Relaxed surfaces of Hf3C2O (Immm)

Miller indices refer to the conventional cell with roughly a = 3.3 Å, b = 4.6 Å, c = 9.8 Å. A slab's termination, or an adsorbate's site, needn't be the most stable one. Unless it was free, the lattice is the bulk crystal's, which may come from another functional.

A (010) slab (10 C, 15 Hf and 5 O atoms), relaxed in r2SCAN:
30
Lattice="3.26 0 0 0 9.8492 0 0 0 24.1732" pbc="T T F"
C 1.63 1.659 7.467
O 1.63 4.925 7.517
C 1.63 8.19 7.467
Hf 0 0 7.619
Hf 0 3.16 7.596
Hf 0 6.689 7.596
O 0 0 9.796
Hf 1.63 1.743 9.815
C 0 3.289 9.772
Hf 1.63 4.925 9.795
C 0 6.56 9.772
Hf 1.63 8.106 9.815
Hf 0 0 12.087
C 1.63 1.631 12.087
Hf 0 3.172 12.087
O 1.63 4.925 12.087
Hf 0 6.677 12.087
C 1.63 8.218 12.087
O 0 0 14.377
Hf 1.63 1.743 14.358
C 0 3.289 14.402
Hf 1.63 4.925 14.379
C 0 6.56 14.402
Hf 1.63 8.106 14.358
Hf 0 0 16.554
Hf 0 3.16 16.577
Hf 0 6.689 16.577
C 1.63 1.659 16.707
O 1.63 4.925 16.656
C 1.63 8.19 16.707

A (103) slab (10 C, 15 Hf and 5 O atoms), relaxed in r2SCAN:
30
Lattice="4.5866 0 0 -2.2933 6.94 0 0 0 24.4201" pbc="T T F"
C 0 0.02 7.508
C 2.293 2.371 7.523
Hf 2.293 0.103 7.69
Hf 0 2.231 7.659
O 0 4.611 7.675
Hf 2.293 4.641 7.725
O 0 2.362 9.83
Hf 2.293 6.923 9.842
C 2.293 0.056 9.907
Hf 2.293 2.32 9.913
C 2.293 4.63 9.874
Hf 0 4.789 9.96
Hf 2.293 4.613 12.095
O 0 0.049 12.21
Hf 2.293 0.049 12.21
C 2.293 2.376 12.198
C 0 4.662 12.222
Hf 0 2.425 12.325
C 2.293 0.042 14.513
Hf 2.293 2.249 14.46
C 0 2.408 14.546
Hf 0 4.718 14.507
Hf 0 0.115 14.578
O 2.293 4.676 14.59
Hf 0 2.397 16.695
O 2.293 2.427 16.745
Hf 0 6.935 16.73
Hf 2.293 4.807 16.761
C 0 0.078 16.912
C 0 4.667 16.897

A (011) slab (16 C, 24 Hf and 8 O atoms), relaxed in r2SCAN:
48
Lattice="5.6716 0 0 -1.8738 6.2449 0 0 0 31.6314" pbc="T T F"
O 0.63 0.189 7.708
Hf 4.652 1.36 8.313
Hf 3.692 4.548 8.319
C 2.8 2.545 8.879
C 1.873 5.664 8.915
Hf 1.806 0.553 9.384
Hf 0.947 3.679 9.594
C -0.053 1.675 10.245
C -1.009 4.814 10.251
Hf 3.81 2.832 10.945
Hf 2.865 5.977 10.97
O 2.781 0.832 11.679
O 1.824 3.953 11.652
Hf 0.79 1.93 12.375
Hf -0.155 5.068 12.373
C 4.659 3.1 13.04
C 3.718 6.22 13.063
Hf 3.709 1.114 13.738
Hf 2.771 4.234 13.74
C 1.828 2.25 14.427
C 0.891 5.371 14.426
Hf 0.961 0.288 15.062
Hf 0.02 3.409 15.063
O 4.641 1.398 15.824
O 3.694 4.507 15.807
Hf 2.644 2.495 16.568
Hf 1.704 5.617 16.569
C 1.773 0.533 17.206
C 0.836 3.655 17.205
Hf -0.107 1.67 17.891
Hf -1.045 4.791 17.894
C 3.677 2.805 18.592
C 2.744 5.929 18.569
Hf 2.819 0.837 19.258
Hf 1.875 3.974 19.257
O 0.841 1.952 19.98
O -0.117 5.073 19.952
Hf 4.526 3.073 20.686
Hf 3.597 6.173 20.661
C 3.673 1.09 21.381
C 2.718 4.23 21.387
Hf 1.718 2.225 22.038
Hf 0.859 5.352 22.247
C 0.792 0.241 22.717
C -0.135 3.359 22.752
Hf 4.644 1.356 23.312
Hf 3.684 4.545 23.319
O 2.035 5.716 23.923

A (001) slab (12 C, 18 Hf and 6 O atoms), relaxed in r2SCAN:
36
Lattice="4.5866 0 0 0 6.5199 0 0 0 29.7738" pbc="T T F"
O 2.293 0.002 7.662
Hf 0 0.001 7.76
C 0 1.554 9.134
C 0 4.967 9.132
Hf 2.293 1.565 9.271
Hf 2.293 4.958 9.269
Hf 0 3.262 10.555
C 2.293 0.002 10.815
C 2.293 3.259 10.795
Hf 0 6.518 10.824
O 0 1.66 12.418
Hf 2.293 1.65 12.421
O 0 4.86 12.419
Hf 2.293 4.871 12.421
C 2.293 0.002 14.059
C 2.293 3.258 14.054
Hf 0 0 14.193
Hf 0 3.26 14.174
Hf 2.293 1.629 15.599
Hf 2.293 4.89 15.581
C 0 1.631 15.72
C 0 4.888 15.714
Hf 0 0.019 17.353
O 2.293 0.03 17.355
Hf 0 3.24 17.353
O 2.293 3.23 17.356
C 0 1.631 18.979
C 0 4.888 18.959
Hf 2.293 4.891 18.95
Hf 2.293 1.628 19.219
Hf 0 3.325 20.503
Hf 0 6.452 20.505
C 2.293 3.336 20.64
C 2.293 6.443 20.641
Hf 2.293 4.889 22.014
O 0 4.888 22.112
